Relaxed structures from a DFT study of C at the coherent interface of Rh(111) with Ru(0001)

They can include metastable forms and reference structures, such as a clean host or a free molecule. Learned potentials proposed many of the starting structures, and made any amorphous part.

A periodic cell (CRh83Ru48), relaxed in r2SCAN with the first 24 atoms held:
132
Lattice="8.0618 4.6545 0 -8.0618 4.6545 0 1.3436 -0.7757 23.9322" pbc="T T T"
Ru -1.354 2.332 19.419
Ru 1.334 2.332 19.419
Ru 4.021 2.332 19.419
Ru -5.385 4.658 19.419
Ru -2.697 4.659 19.419
Ru -0.01 4.659 19.419
Ru 2.677 4.659 19.419
Ru 5.365 4.659 19.419
Ru 8.052 4.659 19.419
Ru -1.354 6.986 19.419
Ru 1.334 6.986 19.419
Ru 4.021 6.986 19.419
Rh -0.01 1.556 21.583
Rh 2.678 1.556 21.583
Rh -6.728 3.884 21.583
Rh -4.041 3.883 21.583
Rh -1.354 3.883 21.583
Rh 1.334 3.883 21.583
Rh 4.021 3.883 21.583
Rh 6.708 3.884 21.583
Rh -2.697 6.21 21.583
Rh -0.01 6.21 21.583
Rh 2.677 6.21 21.583
Rh 5.365 6.21 21.583
Rh 1.339 0.776 2.079
Rh -2.697 3.106 2.071
Rh -0.009 3.105 2.067
Rh 2.678 3.106 2.069
Rh 5.365 3.11 2.079
Rh -4.04 5.433 2.068
Rh -1.354 5.433 2.068
Rh 1.329 5.431 2.078
Rh 4.02 5.434 2.065
Rh 6.709 5.434 2.065
Rh -0.011 7.76 2.069
Rh 2.677 7.759 2.067
Rh -4.04 2.336 4.256
Rh -1.354 2.336 4.257
Rh 1.335 2.336 4.261
Rh 4.019 2.326 4.262
Rh -5.383 4.659 4.264
Rh -2.697 4.656 4.263
Rh -0.011 4.659 4.264
Rh 2.681 4.661 4.261
Rh 5.365 4.657 4.256
Rh 8.048 4.661 4.261
Rh -1.351 6.981 4.262
Rh 1.334 6.99 4.26
Rh -2.697 1.582 6.425
Rh -0.012 1.578 6.445
Rh 2.68 6.233 6.445
Rh 2.678 1.552 6.455
Rh -6.732 3.891 6.454
Rh -4.02 3.875 6.479
Rh -1.374 3.875 6.48
Rh 1.338 3.891 6.454
Rh 4.03 3.88 6.452
Rh 6.7 3.881 6.452
Rh -2.697 6.192 6.46
Rh -0.01 6.206 6.455
Rh -1.312 0.791 8.588
Rh 1.333 0.774 8.647
Rh -5.382 3.13 8.623
Rh -0.01 3.13 8.623
Rh 5.365 3.058 8.631
Rh -4.021 5.392 8.641
Rh -1.37 5.393 8.641
Rh 1.337 5.429 8.646
Rh 3.982 5.444 8.589
Rh 2.679 3.087 8.653
Rh -0.009 7.742 8.652
C -2.696 1.577 9.726
Rh 0.028 -0.01 10.891
Rh 1.33 2.325 10.879
Rh 4.013 2.337 10.878
Rh -4.089 2.39 10.878
Rh -1.306 2.39 10.878
Rh 2.639 4.644 10.892
Rh 5.364 4.598 10.898
Rh -5.372 4.675 10.868
Rh -2.697 4.701 10.875
Rh -0.023 4.675 10.867
Rh -1.346 6.992 10.876
Rh 1.337 6.98 10.879
Ru 4.02 3.893 13.048
Ru 6.713 3.894 13.047
Ru -2.695 6.206 13.044
Ru -0.007 6.214 13.05
Ru -2.696 1.564 13.093
Ru -0.014 1.561 13.053
Ru 2.678 1.56 13.05
Ru -6.723 3.889 13.052
Ru -4.037 3.89 13.051
Ru -1.353 3.89 13.051
Ru 1.332 3.889 13.053
Ru 2.685 6.215 13.052
Ru -0.007 0.005 15.176
Ru -4.042 2.335 15.173
Ru -1.352 2.335 15.173
Ru 1.333 2.332 15.159
Ru 4.023 2.335 15.158
Ru -5.382 4.66 15.162
Ru -2.697 4.663 15.177
Ru -0.011 4.661 15.162
Ru 2.676 4.659 15.177
Ru 5.365 4.659 15.172
Ru -1.355 6.99 15.157
Ru 1.335 6.987 15.159
Ru -2.696 1.559 17.311
Ru -0.007 1.56 17.304
Ru 2.679 1.56 17.305
Ru -6.726 3.885 17.305
Ru -4.041 3.888 17.305
Ru -1.35 3.888 17.304
Ru 1.334 3.886 17.305
Ru 4.022 3.884 17.303
Ru 6.71 3.883 17.303
Ru -2.696 6.216 17.305
Ru -0.009 6.214 17.305
Ru 2.677 6.215 17.304
Rh -1.354 0.782 23.811
Rh 1.335 0.781 23.813
Rh 4.02 0.781 23.813
Rh -5.385 3.109 23.813
Rh -2.698 3.108 23.813
Rh -0.011 3.108 23.813
Rh 2.677 3.109 23.812
Rh 5.365 3.108 23.813
Rh 8.051 3.108 23.813
Rh -1.354 5.436 23.813
Rh 1.333 5.435 23.813
Rh 4.019 5.435 23.813

A periodic cell (Rh84Ru48), relaxed in r2SCAN with the first 24 atoms held:
132
Lattice="8.0618 4.6545 0 -8.0618 4.6545 0 1.3436 -0.7757 23.9322" pbc="T T T"
Ru -1.354 2.332 19.419
Ru 1.334 2.332 19.419
Ru 4.021 2.332 19.419
Ru -5.385 4.658 19.419
Ru -2.697 4.659 19.419
Ru -0.01 4.659 19.419
Ru 2.677 4.659 19.419
Ru 5.365 4.659 19.419
Ru 8.052 4.659 19.419
Ru -1.354 6.986 19.419
Ru 1.334 6.986 19.419
Ru 4.021 6.986 19.419
Rh -0.01 1.556 21.583
Rh 2.678 1.556 21.583
Rh -6.728 3.884 21.583
Rh -4.041 3.883 21.583
Rh -1.354 3.883 21.583
Rh 1.334 3.883 21.583
Rh 4.021 3.883 21.583
Rh 6.708 3.884 21.583
Rh -2.697 6.21 21.583
Rh -0.01 6.21 21.583
Rh 2.677 6.21 21.583
Rh 5.365 6.21 21.583
Rh 1.334 0.779 2.075
Rh -2.697 3.106 2.075
Rh -0.01 3.106 2.075
Rh 2.677 3.106 2.075
Rh 5.365 3.106 2.075
Rh -4.041 5.434 2.075
Rh -1.353 5.434 2.075
Rh 1.334 5.434 2.075
Rh 4.021 5.434 2.075
Rh 6.708 5.434 2.075
Rh -0.01 7.761 2.075
Rh 2.677 7.761 2.075
Rh -1.353 2.332 4.268
Rh 1.334 2.332 4.268
Rh 4.021 2.332 4.268
Rh -5.384 4.659 4.268
Rh -2.697 4.659 4.268
Rh -0.01 4.659 4.268
Rh 2.677 4.659 4.268
Rh 5.365 4.659 4.268
Rh 8.052 4.659 4.268
Rh -1.353 6.986 4.268
Rh 1.334 6.986 4.268
Rh 4.021 6.986 4.268
Rh -2.697 1.557 6.462
Rh -0.01 1.557 6.462
Rh 2.677 1.557 6.462
Rh -6.728 3.884 6.462
Rh -4.041 3.884 6.462
Rh -1.353 3.884 6.462
Rh 1.334 3.884 6.462
Rh 4.021 3.884 6.462
Rh 6.708 3.884 6.462
Rh -2.697 6.212 6.462
Rh -0.01 6.212 6.462
Rh 2.677 6.212 6.462
Rh 1.335 0.779 8.654
Rh -2.696 3.106 8.653
Rh -0.009 3.106 8.654
Rh 2.678 3.106 8.653
Rh 5.365 3.106 8.653
Rh -4.04 5.433 8.653
Rh -1.353 5.433 8.653
Rh 1.335 5.433 8.653
Rh 4.022 5.433 8.653
Rh 6.709 5.433 8.654
Rh -0.009 7.761 8.653
Rh 2.678 7.76 8.653
Rh -1.354 2.33 10.885
Rh 1.333 2.331 10.885
Rh 4.021 2.33 10.885
Rh -5.385 4.658 10.885
Rh -2.698 4.658 10.885
Rh -0.01 4.658 10.885
Rh 2.677 4.658 10.885
Rh 5.364 4.658 10.885
Rh 8.052 4.658 10.885
Rh -1.354 6.985 10.885
Rh 1.333 6.985 10.885
Rh 4.021 6.985 10.885
Ru -2.695 1.56 13.05
Ru 2.679 1.56 13.05
Ru -6.726 3.887 13.05
Ru -4.039 3.887 13.05
Ru -1.352 3.887 13.05
Ru 1.336 3.887 13.05
Ru 4.023 3.887 13.05
Ru 6.71 3.887 13.05
Ru -2.695 6.214 13.05
Ru -0.008 6.214 13.05
Ru 2.679 6.214 13.05
Ru -0.008 1.56 13.05
Ru -0.009 0.005 15.165
Ru -4.04 2.332 15.165
Ru -1.353 2.332 15.165
Ru 1.334 2.332 15.165
Ru 4.022 2.332 15.165
Ru -5.384 4.66 15.165
Ru -2.696 4.66 15.165
Ru -0.009 4.66 15.165
Ru 2.678 4.66 15.165
Ru 5.365 4.66 15.165
Ru -1.353 6.987 15.165
Ru 1.334 6.987 15.165
Ru -2.696 1.559 17.304
Ru -0.008 1.56 17.304
Ru 2.679 1.559 17.304
Ru -6.727 3.887 17.304
Ru -4.039 3.887 17.304
Ru -1.352 3.887 17.304
Ru 1.335 3.887 17.304
Ru 4.022 3.887 17.304
Ru 6.71 3.887 17.304
Ru -2.696 6.214 17.304
Ru -0.008 6.214 17.304
Ru 2.679 6.214 17.304
Rh -1.354 0.782 23.815
Rh 1.333 0.782 23.815
Rh 4.02 0.782 23.815
Rh -5.385 3.109 23.815
Rh -2.698 3.109 23.815
Rh -0.011 3.109 23.815
Rh 2.677 3.109 23.815
Rh 5.364 3.109 23.815
Rh 8.051 3.109 23.815
Rh -1.354 5.436 23.815
Rh 1.333 5.436 23.815
Rh 4.02 5.436 23.815

A slab (CRh84Ru48), relaxed in r2SCAN with the first 24 atoms held:
133
Lattice="8.0618 4.6545 0 -8.0618 4.6545 0 0 0 34.64" pbc="T T F"
Ru -0.002 0.003 12.831
Ru -4.033 2.33 12.831
Ru -1.346 2.33 12.831
Ru 1.341 2.33 12.831
Ru 4.029 2.33 12.831
Ru -5.377 4.657 12.831
Ru -2.689 4.657 12.831
Ru -0.002 4.657 12.831
Ru 2.685 4.657 12.831
Ru 5.372 4.657 12.831
Ru -1.346 6.984 12.831
Ru 1.341 6.984 12.831
Rh -2.69 1.555 14.995
Rh -0.002 1.554 14.995
Rh 2.685 1.555 14.995
Rh -6.721 3.882 14.995
Rh -4.033 3.881 14.995
Rh -1.346 3.881 14.995
Rh 1.341 3.881 14.995
Rh 4.029 3.881 14.995
Rh 6.716 3.882 14.995
Rh -2.689 6.209 14.995
Rh -0.002 6.209 14.995
Rh 2.685 6.209 14.995
Ru -2.688 1.555 6.505
Ru 0 1.555 6.505
Ru 2.687 1.555 6.505
Ru -6.718 3.882 6.505
Ru -4.032 3.882 6.505
Ru -1.344 3.882 6.505
Ru 1.343 3.882 6.505
Ru 4.031 3.882 6.505
Ru 6.718 3.882 6.505
Ru -2.687 6.21 6.505
Ru 0 6.21 6.505
Ru 2.687 6.21 6.505
Ru -0.001 0.003 8.566
Ru -4.032 2.33 8.565
Ru -1.345 2.33 8.566
Ru 1.342 2.33 8.566
Ru 4.03 2.33 8.565
Ru -5.376 4.658 8.566
Ru -2.689 4.658 8.566
Ru -0.001 4.658 8.565
Ru 2.686 4.657 8.566
Ru 5.373 4.658 8.566
Ru -1.345 6.985 8.566
Ru 1.342 6.985 8.566
Ru -2.69 1.554 10.712
Ru -0.003 1.554 10.712
Ru 2.685 1.554 10.712
Ru -6.721 3.881 10.712
Ru -4.034 3.881 10.712
Ru -1.346 3.881 10.712
Ru 1.341 3.881 10.711
Ru 4.028 3.881 10.711
Ru 6.715 3.881 10.712
Ru -2.69 6.208 10.712
Ru -0.003 6.208 10.712
Ru 2.684 6.208 10.712
Rh -1.347 0.777 17.222
Rh 1.34 0.777 17.222
Rh -5.378 3.105 17.224
Rh -2.69 3.105 17.225
Rh -0.004 3.104 17.224
Rh 2.683 3.104 17.225
Rh 5.371 3.105 17.224
Rh -4.035 5.431 17.224
Rh -1.348 5.432 17.224
Rh 1.34 5.432 17.224
Rh 4.027 5.431 17.224
Rh -0.004 7.759 17.222
Rh -1.349 2.328 19.419
Rh 1.338 2.328 19.419
Rh 4.026 2.328 19.415
Rh -5.38 4.654 19.419
Rh -2.693 4.655 19.417
Rh -0.006 4.655 19.415
Rh 2.682 4.655 19.417
Rh 5.368 4.654 19.419
Rh 8.056 4.655 19.413
Rh -1.35 6.981 19.419
Rh 1.338 6.981 19.419
Rh 4.025 6.982 19.415
Rh -0.007 1.549 21.609
Rh 2.676 1.549 21.612
Rh -4.038 3.876 21.613
Rh -1.35 3.879 21.613
Rh 1.335 3.879 21.613
Rh 4.024 3.876 21.613
Rh 6.713 3.879 21.609
Rh -2.696 6.206 21.613
Rh -0.007 6.209 21.612
Rh 2.681 6.206 21.613
Rh 5.37 6.203 21.612
Rh 1.335 8.534 21.609
Rh 1.339 0.776 23.814
Rh -2.702 3.106 23.811
Rh -0.01 3.099 23.82
Rh 2.683 3.105 23.811
Rh 5.366 3.101 23.82
Rh -4.034 5.43 23.811
Rh -1.354 5.421 23.811
Rh 1.336 5.421 23.811
Rh 4.015 5.431 23.811
Rh 6.704 5.431 23.815
Rh -0.009 7.75 23.815
Rh 2.676 7.756 23.82
Rh -1.353 2.316 25.997
Rh 1.335 2.315 25.999
Rh 4.027 2.328 25.989
Rh -0.009 4.646 25.989
Rh -5.393 4.658 25.999
Rh -2.698 4.652 25.994
Rh 2.677 4.651 25.994
Rh 5.373 4.658 25.998
Rh 8.052 4.652 25.974
Rh -1.344 6.984 25.998
Rh 1.326 6.984 25.997
Rh 4.016 6.983 25.989
Rh 2.72 1.574 28.138
Rh -0.013 6.148 28.138
Rh 5.315 6.229 28.138
Rh -0.014 1.629 28.22
Rh 6.637 3.835 28.218
Rh -4.029 3.877 28.157
Rh -1.366 3.886 28.156
Rh 1.34 3.886 28.157
Rh 4.005 3.877 28.157
Rh -2.705 6.189 28.157
Rh 2.679 6.188 28.156
Rh 1.401 8.487 28.22
C 8.049 4.65 29.154

A slab (CRh84Ru48), relaxed in r2SCAN with the first 24 atoms held:
133
Lattice="8.0618 4.6545 0 -8.0618 4.6545 0 0 0 34.64" pbc="T T F"
Ru -0.002 0.003 12.831
Ru -4.033 2.33 12.831
Ru -1.346 2.33 12.831
Ru 1.341 2.33 12.831
Ru 4.029 2.33 12.831
Ru -5.377 4.657 12.831
Ru -2.689 4.657 12.831
Ru -0.002 4.657 12.831
Ru 2.685 4.657 12.831
Ru 5.372 4.657 12.831
Ru -1.346 6.984 12.831
Ru 1.341 6.984 12.831
Rh -2.69 1.555 14.995
Rh -0.002 1.554 14.995
Rh 2.685 1.555 14.995
Rh -6.721 3.882 14.995
Rh -4.033 3.881 14.995
Rh -1.346 3.881 14.995
Rh 1.341 3.881 14.995
Rh 4.029 3.881 14.995
Rh 6.716 3.882 14.995
Rh -2.689 6.209 14.995
Rh -0.002 6.209 14.995
Rh 2.685 6.209 14.995
C -0.001 0.003 5.455
Ru -0.001 1.648 6.436
Ru -6.638 3.835 6.436
Ru 6.635 3.835 6.436
Ru -2.742 1.586 6.513
Ru 2.739 1.585 6.514
Ru -4.031 3.88 6.503
Ru -1.344 3.884 6.501
Ru 1.341 3.883 6.503
Ru 4.028 3.879 6.502
Ru -0.001 6.147 6.513
Ru -2.692 6.209 6.502
Ru 2.688 6.208 6.501
Ru -0.002 0.003 8.595
Ru -4.037 2.332 8.568
Ru -1.344 2.329 8.558
Ru 1.341 2.328 8.558
Ru 4.034 2.333 8.568
Ru -5.378 4.657 8.558
Ru -2.689 4.658 8.576
Ru -0.002 4.653 8.568
Ru 2.686 4.657 8.576
Ru 5.374 4.657 8.557
Ru -1.345 6.986 8.557
Ru 1.342 6.986 8.558
Ru -2.688 1.552 10.726
Ru -0.004 1.554 10.709
Ru 2.683 1.553 10.726
Ru -6.721 3.88 10.709
Ru -4.038 3.882 10.711
Ru -1.346 3.877 10.712
Ru 1.34 3.876 10.711
Ru 4.032 3.882 10.712
Ru 6.714 3.88 10.709
Ru -2.687 6.211 10.712
Ru -0.003 6.21 10.726
Ru 2.681 6.21 10.712
Rh -1.346 0.779 17.227
Rh 1.342 0.778 17.227
Rh -5.375 3.105 17.226
Rh -2.689 3.106 17.226
Rh -0.002 3.107 17.226
Rh 2.685 3.106 17.226
Rh 5.372 3.105 17.226
Rh -4.033 5.433 17.226
Rh -1.346 5.433 17.226
Rh 1.342 5.433 17.226
Rh 4.029 5.432 17.226
Rh -0.002 7.759 17.227
Rh -0.004 0.002 19.419
Rh -4.034 2.329 19.421
Rh -1.347 2.329 19.42
Rh 1.34 2.329 19.42
Rh 4.027 2.329 19.421
Rh -5.378 4.656 19.42
Rh -2.691 4.656 19.419
Rh -0.003 4.656 19.421
Rh 2.684 4.656 19.419
Rh 5.371 4.656 19.42
Rh -1.347 6.983 19.42
Rh 1.34 6.983 19.42
Rh -0.004 1.552 21.615
Rh 2.683 1.553 21.615
Rh -4.035 3.88 21.615
Rh -1.348 3.88 21.615
Rh 1.339 3.88 21.615
Rh 4.027 3.88 21.615
Rh 6.714 3.88 21.615
Rh -2.691 6.207 21.615
Rh -0.004 6.207 21.615
Rh 2.683 6.207 21.615
Rh 5.371 6.207 21.615
Rh 1.339 8.534 21.615
Rh 1.338 0.776 23.821
Rh -2.693 3.103 23.821
Rh -0.006 3.103 23.821
Rh 2.682 3.103 23.821
Rh 5.369 3.103 23.821
Rh -4.036 5.431 23.821
Rh -1.349 5.431 23.821
Rh 1.338 5.431 23.821
Rh 4.025 5.431 23.821
Rh 6.713 5.431 23.821
Rh -0.005 7.758 23.821
Rh 2.682 7.758 23.821
Rh -1.348 2.328 25.999
Rh 1.339 2.328 25.999
Rh 4.026 2.328 25.999
Rh -5.379 4.655 25.999
Rh -2.692 4.655 25.999
Rh -0.005 4.655 25.999
Rh 2.683 4.655 25.999
Rh 5.37 4.655 25.999
Rh 8.057 4.655 25.999
Rh -1.348 6.983 25.999
Rh 1.339 6.982 25.999
Rh 4.026 6.982 25.999
Rh -0.008 1.55 28.152
Rh 2.679 1.55 28.152
Rh -4.039 3.878 28.152
Rh -1.352 3.878 28.152
Rh 1.336 3.877 28.152
Rh 4.023 3.878 28.152
Rh 6.71 3.878 28.152
Rh -2.695 6.205 28.152
Rh -0.008 6.205 28.152
Rh 2.679 6.205 28.151
Rh 5.367 6.205 28.152
Rh 1.336 8.532 28.152

A slab (CRh84Ru48), relaxed in r2SCAN with the first 24 atoms held:
133
Lattice="8.0618 4.6545 0 -8.0618 4.6545 0 0 0 34.64" pbc="T T F"
Ru -0.002 0.003 12.831
Ru -4.033 2.33 12.831
Ru -1.346 2.33 12.831
Ru 1.341 2.33 12.831
Ru 4.029 2.33 12.831
Ru -5.377 4.657 12.831
Ru -2.689 4.657 12.831
Ru -0.002 4.657 12.831
Ru 2.685 4.657 12.831
Ru 5.372 4.657 12.831
Ru -1.346 6.984 12.831
Ru 1.341 6.984 12.831
Rh -2.69 1.555 14.995
Rh -0.002 1.554 14.995
Rh 2.685 1.555 14.995
Rh -6.721 3.882 14.995
Rh -4.033 3.881 14.995
Rh -1.346 3.881 14.995
Rh 1.341 3.881 14.995
Rh 4.029 3.881 14.995
Rh 6.716 3.882 14.995
Rh -2.689 6.209 14.995
Rh -0.002 6.209 14.995
Rh 2.685 6.209 14.995
Ru -2.688 1.555 6.505
Ru 0 1.555 6.505
Ru 2.687 1.555 6.506
Ru -6.718 3.882 6.505
Ru -4.031 3.882 6.505
Ru -1.344 3.882 6.505
Ru 1.343 3.882 6.505
Ru 4.031 3.882 6.505
Ru 6.718 3.882 6.505
Ru -2.688 6.209 6.505
Ru 0 6.209 6.505
Ru 2.687 6.209 6.505
Ru -0.001 0.003 8.566
Ru -4.032 2.33 8.566
Ru -1.345 2.33 8.566
Ru 1.342 2.33 8.566
Ru 4.03 2.33 8.566
Ru -5.376 4.657 8.566
Ru -2.689 4.657 8.566
Ru -0.001 4.657 8.566
Ru 2.686 4.657 8.566
Ru 5.373 4.657 8.566
Ru -1.345 6.985 8.566
Ru 1.343 6.985 8.566
Ru -2.69 1.554 10.712
Ru -0.003 1.554 10.712
Ru 2.684 1.554 10.712
Ru -6.721 3.881 10.712
Ru -4.034 3.881 10.712
Ru -1.346 3.881 10.712
Ru 1.341 3.881 10.712
Ru 4.028 3.881 10.712
Ru 6.715 3.881 10.712
Ru -2.69 6.208 10.712
Ru -0.003 6.208 10.712
Ru 2.685 6.208 10.712
Rh -1.346 0.777 17.224
Rh 1.34 0.777 17.22
Rh -5.378 3.105 17.224
Rh -2.69 3.104 17.224
Rh -0.003 3.104 17.224
Rh 2.683 3.104 17.224
Rh 5.37 3.104 17.223
Rh -4.035 5.432 17.224
Rh -1.347 5.432 17.225
Rh 1.34 5.432 17.224
Rh 4.027 5.432 17.225
Rh -0.003 7.76 17.224
Rh -1.348 2.327 19.417
Rh 1.338 2.329 19.42
Rh 4.025 2.327 19.417
Rh -5.379 4.654 19.419
Rh -2.692 4.655 19.416
Rh -0.005 4.655 19.416
Rh 2.682 4.655 19.416
Rh 5.369 4.655 19.416
Rh 8.056 4.654 19.42
Rh -1.349 6.982 19.416
Rh 1.338 6.983 19.417
Rh 4.026 6.982 19.416
Rh -0.005 1.55 21.612
Rh 2.679 1.55 21.612
Rh -4.037 3.878 21.61
Rh -1.346 3.877 21.611
Rh 1.337 3.879 21.61
Rh 4.02 3.877 21.611
Rh 6.71 3.878 21.61
Rh -2.697 6.203 21.611
Rh -0.008 6.21 21.612
Rh 2.682 6.21 21.611
Rh 5.371 6.202 21.612
Rh 1.337 8.535 21.612
Rh 1.335 0.774 23.823
Rh -2.707 3.108 23.798
Rh -0.013 3.098 23.82
Rh 2.683 3.099 23.818
Rh 5.376 3.107 23.799
Rh -4.039 5.434 23.818
Rh -1.353 5.428 23.814
Rh 1.335 5.416 23.798
Rh 4.022 5.428 23.814
Rh 6.71 5.434 23.819
Rh -0.004 7.753 23.819
Rh 2.674 7.753 23.82
Rh -1.352 2.324 25.992
Rh 1.335 2.32 25.999
Rh 4.02 2.324 25.994
Rh -0.007 4.65 25.987
Rh 2.677 4.649 25.987
Rh -5.388 4.655 25.999
Rh -2.7 4.653 25.987
Rh 5.37 4.652 25.987
Rh 8.058 4.655 25.999
Rh -1.351 6.983 25.987
Rh 1.334 6.981 25.992
Rh 4.02 6.983 25.987
Rh -3.995 3.847 28.142
Rh 6.659 3.847 28.143
Rh -1.357 3.884 28.145
Rh 1.331 3.93 28.142
Rh 4.02 3.883 28.146
Rh -2.692 6.199 28.146
Rh -0.019 6.198 28.146
Rh 2.682 6.196 28.145
Rh 5.355 6.198 28.146
Rh -0.095 1.598 28.27
Rh 2.756 1.594 28.27
Rh 1.334 8.432 28.27
C 1.329 0.77 29.16

A slab (CRh84Ru48), relaxed in r2SCAN with the first 24 atoms held:
133
Lattice="8.0618 4.6545 0 -8.0618 4.6545 0 0 0 34.64" pbc="T T F"
Ru -0.002 0.003 12.831
Ru -4.033 2.33 12.831
Ru -1.346 2.33 12.831
Ru 1.341 2.33 12.831
Ru 4.029 2.33 12.831
Ru -5.377 4.657 12.831
Ru -2.689 4.657 12.831
Ru -0.002 4.657 12.831
Ru 2.685 4.657 12.831
Ru 5.372 4.657 12.831
Ru -1.346 6.984 12.831
Ru 1.341 6.984 12.831
Rh -2.69 1.555 14.995
Rh -0.002 1.554 14.995
Rh 2.685 1.555 14.995
Rh -6.721 3.882 14.995
Rh -4.033 3.881 14.995
Rh -1.346 3.881 14.995
Rh 1.341 3.881 14.995
Rh 4.029 3.881 14.995
Rh 6.716 3.882 14.995
Rh -2.689 6.209 14.995
Rh -0.002 6.209 14.995
Rh 2.685 6.209 14.995
Ru -2.688 1.555 6.505
Ru 0 1.555 6.505
Ru 2.687 1.555 6.505
Ru -6.718 3.882 6.505
Ru -4.031 3.882 6.505
Ru -1.344 3.882 6.505
Ru 1.343 3.882 6.505
Ru 4.03 3.882 6.505
Ru 6.718 3.882 6.505
Ru -2.688 6.21 6.505
Ru 0 6.21 6.505
Ru 2.687 6.21 6.505
Ru -0.001 0.003 8.566
Ru -4.032 2.33 8.566
Ru -1.345 2.33 8.565
Ru 1.342 2.33 8.565
Ru 4.03 2.33 8.565
Ru -5.376 4.658 8.566
Ru -2.689 4.658 8.566
Ru -0.001 4.658 8.565
Ru 2.686 4.658 8.565
Ru 5.373 4.658 8.566
Ru -1.345 6.985 8.565
Ru 1.342 6.985 8.565
Ru -2.69 1.554 10.712
Ru -0.003 1.554 10.711
Ru 2.684 1.554 10.712
Ru -6.721 3.881 10.712
Ru -4.034 3.881 10.712
Ru -1.346 3.881 10.712
Ru 1.341 3.881 10.711
Ru 4.028 3.881 10.712
Ru 6.715 3.881 10.711
Ru -2.69 6.208 10.712
Ru -0.003 6.208 10.711
Ru 2.684 6.208 10.712
Rh -1.347 0.778 17.224
Rh 1.34 0.778 17.223
Rh -5.378 3.105 17.224
Rh -2.691 3.106 17.225
Rh -0.004 3.105 17.224
Rh 2.684 3.105 17.224
Rh 5.372 3.106 17.224
Rh -4.034 5.433 17.224
Rh -1.347 5.432 17.226
Rh 1.34 5.431 17.224
Rh 4.028 5.432 17.226
Rh -0.003 7.76 17.224
Rh -1.349 2.328 19.419
Rh 1.338 2.329 19.417
Rh 4.025 2.328 19.418
Rh -5.379 4.655 19.416
Rh -2.692 4.655 19.419
Rh -0.006 4.656 19.419
Rh 2.682 4.657 19.419
Rh 5.369 4.655 19.419
Rh 8.056 4.655 19.417
Rh -1.349 6.982 19.419
Rh 1.338 6.983 19.419
Rh 4.026 6.982 19.419
Rh -0.007 1.553 21.609
Rh 2.682 1.553 21.609
Rh -4.035 3.878 21.612
Rh -1.349 3.88 21.615
Rh 1.337 3.881 21.613
Rh 4.024 3.879 21.615
Rh 6.71 3.878 21.613
Rh -2.694 6.206 21.615
Rh -0.007 6.207 21.615
Rh 2.682 6.207 21.615
Rh 5.369 6.205 21.615
Rh 1.338 8.532 21.609
Rh -1.356 0.784 23.814
Rh 1.336 0.775 23.784
Rh -2.7 3.105 23.823
Rh -0.017 3.103 23.814
Rh 2.689 3.102 23.813
Rh 5.372 3.105 23.823
Rh -4.034 5.439 23.813
Rh -1.352 5.43 23.822
Rh 1.336 5.424 23.823
Rh 4.023 5.429 23.822
Rh -0.003 7.749 23.814
Rh 2.675 7.749 23.814
Rh -1.37 2.337 26.005
Rh 4.04 2.337 26.006
Rh 1.336 2.374 25.974
Rh -5.341 4.63 25.974
Rh -0.011 4.646 26.006
Rh 2.684 4.646 26.006
Rh 8.014 4.631 25.973
Rh -2.7 4.662 26.006
Rh 5.372 4.66 26.006
Rh -1.343 6.982 26.006
Rh 1.335 6.96 26.005
Rh 4.015 6.982 26.006
C 1.336 0.775 27.269
Rh -4.005 3.855 28.183
Rh -1.35 3.896 28.162
Rh 1.333 3.919 28.183
Rh 4.014 3.896 28.162
Rh 6.67 3.855 28.183
Rh -2.684 6.189 28.162
Rh -0.031 6.2 28.162
Rh 2.696 6.198 28.162
Rh 5.35 6.188 28.162
Rh -0.098 1.601 28.327
Rh 2.763 1.599 28.332
Rh 1.334 8.43 28.327
